Relaxed surfaces of YCoC6N6 (P63/mmc)

Miller indices refer to the conventional cell with roughly a = 7.4 Å, c = 12.9 Å. A slab's termination, or an adsorbate's site, needn't be the most stable one. Unless it was free, the lattice is the bulk crystal's, which may come from another functional.

A (11-20) slab (36 C, 6 Co, 36 N and 6 Y atoms), relaxed in r2SCAN:
84
Lattice="12.839 0 0 0 13.0013 0 0 0 27.4948" pbc="T T F"
C 6.078 0.579 8.749
C 6.078 5.922 8.749
C 6.761 7.08 8.749
C 6.761 12.422 8.749
N 5.476 1.588 8.819
N 5.476 4.913 8.819
N 7.363 8.089 8.819
N 7.363 11.413 8.819
N 2.442 1.736 9.945
N 2.442 4.764 9.945
N 10.397 8.237 9.945
N 10.397 11.265 9.945
C 1.488 1.071 10.078
Y 4.191 3.25 10.104
C 1.488 5.43 10.078
C 11.351 7.571 10.078
Y 8.648 9.751 10.104
C 11.351 11.931 10.078
Co 0 0 10.229
Co 0 6.501 10.229
C 11.918 1.221 11.196
C 11.918 5.28 11.196
C 0.921 7.721 11.196
C 0.921 11.781 11.196
N 5.077 1.78 11.704
N 5.077 4.721 11.704
N 7.762 8.28 11.704
N 7.762 11.222 11.704
N 11.434 1.825 12.069
N 11.434 4.676 12.069
N 1.405 8.325 12.069
N 1.405 11.177 12.069
C 5.603 1.077 12.462
C 5.603 5.423 12.462
C 7.236 7.578 12.462
C 7.236 11.924 12.462
Co 6.419 0 13.747
C 7.901 1.117 13.747
N 8.823 1.812 13.747
Y 10.676 3.25 13.747
N 8.823 4.689 13.747
C 7.901 5.384 13.747
Co 6.419 6.501 13.747
C 4.938 7.617 13.747
N 4.016 8.312 13.747
Y 2.163 9.751 13.747
N 4.016 11.19 13.747
C 4.938 11.885 13.747
C 5.603 1.077 15.033
C 5.603 5.423 15.033
C 7.236 7.578 15.033
C 7.236 11.924 15.033
N 11.434 1.825 15.426
N 11.434 4.676 15.426
N 1.405 8.325 15.426
N 1.405 11.177 15.426
N 5.077 1.78 15.791
N 5.077 4.721 15.791
N 7.762 8.28 15.791
N 7.762 11.222 15.791
C 11.918 1.221 16.299
C 11.918 5.28 16.299
C 0.921 7.721 16.299
C 0.921 11.781 16.299
Co 0 0 17.266
Co 0 6.501 17.266
C 1.488 1.071 17.417
Y 4.191 3.25 17.391
C 1.488 5.43 17.417
C 11.351 7.571 17.417
Y 8.648 9.751 17.391
C 11.351 11.931 17.417
N 2.442 1.736 17.549
N 2.442 4.764 17.549
N 10.397 8.237 17.549
N 10.397 11.265 17.549
C 6.078 0.579 18.746
N 5.476 1.588 18.676
N 5.476 4.913 18.676
C 6.078 5.922 18.746
C 6.761 7.08 18.746
N 7.363 8.089 18.676
N 7.363 11.413 18.676
C 6.761 12.422 18.746

A (10-10) slab (24 C, 4 Co, 24 N and 4 Y atoms), relaxed in r2SCAN:
56
Lattice="7.4126 0 0 0 13.0013 0 0 0 26.6247" pbc="T T F"
N 3.706 1.307 7.412
N 3.706 5.193 7.412
Y 0 9.751 8.263
C 3.706 0.863 8.482
C 3.706 5.637 8.482
N 1.546 8.256 8.914
N 5.867 8.256 8.914
N 1.546 11.245 8.914
N 5.867 11.245 8.914
C 2.385 7.611 9.398
C 5.028 7.611 9.398
C 2.385 11.891 9.398
C 5.028 11.891 9.398
Co 3.706 6.565 10.128
Co 3.706 12.937 10.128
C 2.403 1.074 10.818
C 5.009 1.074 10.818
C 2.403 5.427 10.818
C 5.009 5.427 10.818
N 1.591 1.77 11.261
N 5.822 1.77 11.261
N 1.591 4.731 11.261
N 5.822 4.731 11.261
C 3.706 7.592 11.701
C 3.706 11.91 11.701
Y 0 3.25 12.141
N 3.706 8.269 12.642
N 3.706 11.232 12.642
N 0 1.769 13.983
N 0 4.732 13.983
Y 3.706 9.751 14.484
C 0 1.092 14.923
C 0 5.409 14.923
N 2.115 8.27 15.363
N 5.297 8.27 15.363
N 2.115 11.232 15.363
N 5.297 11.232 15.363
C 1.303 7.575 15.806
C 6.11 7.575 15.806
C 1.303 11.927 15.806
C 6.11 11.927 15.806
Co 0 0.064 16.497
Co 0 6.436 16.497
C 1.321 1.11 17.226
C 6.091 1.11 17.226
C 1.321 5.391 17.226
C 6.091 5.391 17.226
N 2.16 1.756 17.711
N 5.252 1.756 17.711
N 2.16 4.745 17.711
N 5.252 4.745 17.711
C 0 7.364 18.143
C 0 12.138 18.143
Y 3.706 3.25 18.362
N 0 7.808 19.213
N 0 11.694 19.213

A (10-12) slab (36 C, 6 Co, 36 N and 6 Y atoms), relaxed in r2SCAN:
84
Lattice="7.4126 0 0 0 18.2722 0 0 0 30.4102" pbc="T T F"
N 3.706 0.559 7.583
N 2.051 9.205 8.398
N 5.361 9.205 8.398
C 3.706 0.431 8.734
C 1.293 9.243 9.274
C 6.119 9.243 9.274
N 0 12.366 10.091
Y 0 14.652 10.091
N 1.71 16.182 10.11
N 5.702 16.182 10.11
C 0 11.211 10.313
C 2.433 17.076 10.316
C 4.979 17.076 10.316
Co 3.706 0.147 10.597
Co 0 9.368 10.636
C 2.384 1.5 10.768
C 5.028 1.5 10.768
N 0 6.309 10.831
C 0 7.479 10.752
N 1.596 2.35 10.871
N 5.817 2.35 10.871
Y 0 4.062 11.409
C 1.322 9.519 11.946
C 6.09 9.519 11.946
N 0 14.563 12.296
C 3.706 18.12 12.468
N 2.113 9.64 12.791
N 5.3 9.64 12.791
N 1.552 4.373 13.107
N 5.861 4.373 13.107
C 0 14.281 13.421
N 3.706 17.929 13.612
C 2.379 4.519 13.906
C 5.033 4.519 13.906
Y 3.706 10.034 14.403
N 3.706 7.718 14.737
N 2.153 11.79 14.811
N 5.259 11.79 14.811
C 3.706 6.575 14.907
C 1.327 12.587 14.946
C 6.086 12.587 14.946
Co 3.706 4.74 15.205
Co 0 13.876 15.205
C 3.706 2.906 15.503
C 1.327 15.165 15.464
C 6.086 15.165 15.464
N 2.153 15.962 15.599
N 5.259 15.962 15.599
N 3.706 1.763 15.673
Y 3.706 17.718 16.008
C 2.379 4.961 16.504
C 5.033 4.961 16.504
N 3.706 9.824 16.798
C 0 13.472 16.989
N 1.552 5.107 17.303
N 5.861 5.107 17.303
N 2.113 18.113 17.619
N 5.3 18.113 17.619
C 3.706 9.633 17.942
N 0 13.19 18.114
C 1.322 18.234 18.464
C 6.09 18.234 18.464
Y 0 5.418 19.002
N 1.596 7.131 19.539
N 5.817 7.131 19.539
N 0 3.171 19.579
C 2.384 7.98 19.642
C 5.028 7.98 19.642
C 0 2.002 19.658
Co 0 0.112 19.774
Co 3.706 9.334 19.813
C 2.433 10.677 20.094
C 4.979 10.677 20.094
C 0 16.542 20.097
N 1.71 11.571 20.3
N 5.702 11.571 20.3
Y 0 13.101 20.319
N 0 15.387 20.319
C 1.293 0.237 21.137
C 6.119 0.237 21.137
C 3.706 9.049 21.676
N 2.051 0.275 22.012
N 5.361 0.275 22.012
N 3.706 8.921 22.827

A (11-22) slab (48 C, 8 Co, 48 N and 8 Y atoms), relaxed in r2SCAN with the first 40 atoms held:
112
Lattice="12.839 0 0 0 14.966 0 0 0 27.6801" pbc="T T F"
C 5.66 2.219 11.476
C 0.759 9.702 11.476
N 3.967 5.347 11.745
N 2.453 12.83 11.745
N 5.193 1.224 11.839
N 1.226 8.707 11.839
C 12.08 1.686 12.411
C 7.179 9.169 12.411
C 7.179 4.101 12.549
Y 2.14 6.635 12.48
C 12.08 11.584 12.549
Y 4.28 14.118 12.48
N 1.226 4.564 13.12
N 5.193 12.047 13.12
N 2.453 0.44 13.214
N 3.967 7.923 13.214
C 0.759 3.568 13.483
C 5.66 11.051 13.483
C 1.519 1.035 13.553
N 7.646 4.295 13.591
C 4.901 8.518 13.553
N 11.613 11.778 13.591
Co 0 1.976 14.09
Co 6.419 9.459 14.09
C 11.32 2.917 14.626
N 1.226 7.139 14.588
C 7.938 10.4 14.626
N 5.193 14.622 14.588
C 12.08 0.384 14.696
C 7.179 7.867 14.696
N 10.386 3.512 14.965
N 8.872 10.995 14.965
N 7.646 6.871 15.059
N 11.613 14.354 15.059
C 0.759 7.334 15.63
C 5.66 14.817 15.63
Y 8.559 4.799 15.699
Y 10.699 12.282 15.699
C 0.759 2.265 15.768
C 5.66 9.748 15.768
N 5.225 3.307 8.12
N 1.194 10.79 8.12
Co 12.248 5.233 8.175
C 11.225 6.736 8.154
N 10.322 7.481 8.163
Co 7.01 12.716 8.175
C 8.033 14.219 8.154
N 8.937 14.964 8.163
N 12.173 2.281 8.277
C 12.442 3.425 8.259
N 7.085 9.764 8.277
C 6.816 10.908 8.259
C 5.678 3.499 9.17
C 0.742 10.982 9.17
Y 10.669 0.953 9.326
Y 8.59 8.436 9.326
C 0.339 5.684 9.605
C 6.081 13.167 9.605
N 7.706 6.348 9.82
N 11.553 13.831 9.82
N 8.929 2.307 10.058
N 10.33 9.79 10.058
C 7.202 5.378 10.216
C 12.057 12.861 10.216
C 7.959 2.875 10.355
C 11.299 10.358 10.355
N 0.968 6.016 10.532
N 5.451 13.499 10.532
Co 6.434 3.811 10.872
Co 12.824 11.294 10.872
N 11.573 1.478 11.393
C 4.898 4.754 11.387
N 7.685 8.961 11.393
C 1.521 12.237 11.387
N 7.68 2.762 16.437
N 11.578 10.245 16.437
N 10.345 6.068 16.566
N 8.913 13.551 16.566
C 7.222 1.742 16.745
C 12.037 9.225 16.745
N 1.246 2.472 16.8
N 5.173 9.955 16.8
C 11.293 6.673 16.855
C 7.965 14.156 16.855
Co 6.428 0.157 17.321
Co 12.83 7.64 17.321
N 7.19 5.34 17.717
N 12.068 12.823 17.717
C 4.947 1.158 17.804
C 1.472 8.641 17.804
C 0.759 6.084 17.997
C 5.66 13.567 17.997
N 4.039 1.827 18.084
N 2.38 9.31 18.084
N 1.233 5.108 18.417
C 6.243 5.255 18.387
N 5.186 12.591 18.417
C 0.176 12.738 18.387
Y 2.212 3.035 18.78
Y 4.207 10.518 18.78
C 7.163 0.501 19.025
C 5.089 4.936 19.026
C 12.096 7.984 19.025
C 1.33 12.419 19.026
N 4.095 4.471 19.417
N 2.324 11.954 19.417
C 1.03 0.281 19.807
C 5.389 7.764 19.807
N 1.267 1.418 19.983
N 5.152 8.901 19.983
N 7.591 0.75 20.073
N 11.668 8.233 20.073
